Relaxed structures: P63mc CdSe(10-10) on C2/c SrGeO3(10-1)

3 cells of CdSe(10-10) on 1 of SrGeO3(10-1), with [0001] along [010]; the film is strained by +3.6% and +2.5% in the plane and −3.2% along its normal. The learned potential PET-MAD placed the film on the substrate, for up to three pairs of terminations. DFT then relaxed up to 6 Å on each side of the interface, with the rest of the substrate held and the rest of the film rigid, and the same atoms of each slab alone.

The strained slab of P63mc CdSe(10-10) alone (36 Cd and 36 Se atoms), relaxed in r2SCAN+rVV10:
72
Lattice="7.2284 0 0 0 13.4565 0 0 0 33.6" pbc="T T F"
Se 0.292 3.056 7.058
Se 0.292 7.541 7.06
Se 0.294 12.026 7.06
Cd 2.723 3.057 7.791
Cd 2.724 7.543 7.791
Cd 2.725 12.029 7.79
Se 4.043 0.816 8.283
Cd 6.815 0.812 8.274
Se 4.041 5.3 8.282
Cd 6.814 5.298 8.275
Se 4.042 9.787 8.284
Cd 6.814 9.784 8.275
Se 0.477 0.812 10.816
Cd 3.161 0.815 10.813
Se 0.477 5.298 10.816
Cd 3.161 5.3 10.813
Se 0.477 9.783 10.815
Cd 3.161 9.786 10.813
Se 4.112 3.058 11.904
Cd 6.802 3.054 11.946
Se 4.112 7.544 11.904
Cd 6.802 7.539 11.946
Se 4.112 12.029 11.904
Cd 6.802 12.025 11.946
Se 0.499 3.054 14.435
Cd 3.187 3.058 14.392
Se 0.499 7.54 14.435
Cd 3.187 7.544 14.392
Se 0.499 12.025 14.435
Cd 3.187 12.029 14.392
Se 4.112 0.816 15.533
Se 4.112 5.301 15.533
Se 4.112 9.787 15.533
Cd 6.802 0.811 15.576
Cd 6.802 5.296 15.576
Cd 6.802 9.782 15.576
Cd 3.187 0.815 18.021
Cd 3.187 5.301 18.021
Cd 3.187 9.786 18.021
Se 0.499 0.812 18.064
Se 0.499 5.297 18.064
Se 0.499 9.783 18.064
Se 4.112 3.058 19.163
Cd 6.802 3.054 19.205
Se 4.112 7.544 19.163
Cd 6.802 7.539 19.205
Se 4.112 12.029 19.163
Cd 6.802 12.025 19.205
Se 0.499 3.054 21.694
Cd 3.187 3.058 21.651
Se 0.499 7.54 21.694
Cd 3.187 7.544 21.651
Se 0.499 12.025 21.694
Cd 3.187 12.029 21.651
Se 4.091 0.815 22.784
Cd 6.775 0.81 22.785
Se 4.091 5.301 22.784
Cd 6.775 5.296 22.785
Se 4.091 9.786 22.784
Cd 6.775 9.781 22.785
Se 0.428 0.813 25.316
Cd 3.2 0.812 25.323
Se 0.428 5.298 25.316
Cd 3.2 5.298 25.323
Se 0.428 9.784 25.316
Cd 3.2 9.783 25.323
Cd 6.335 3.055 25.81
Cd 6.335 7.541 25.81
Cd 6.335 12.026 25.81
Se 3.903 3.056 26.542
Se 3.903 7.541 26.542
Se 3.903 12.027 26.542
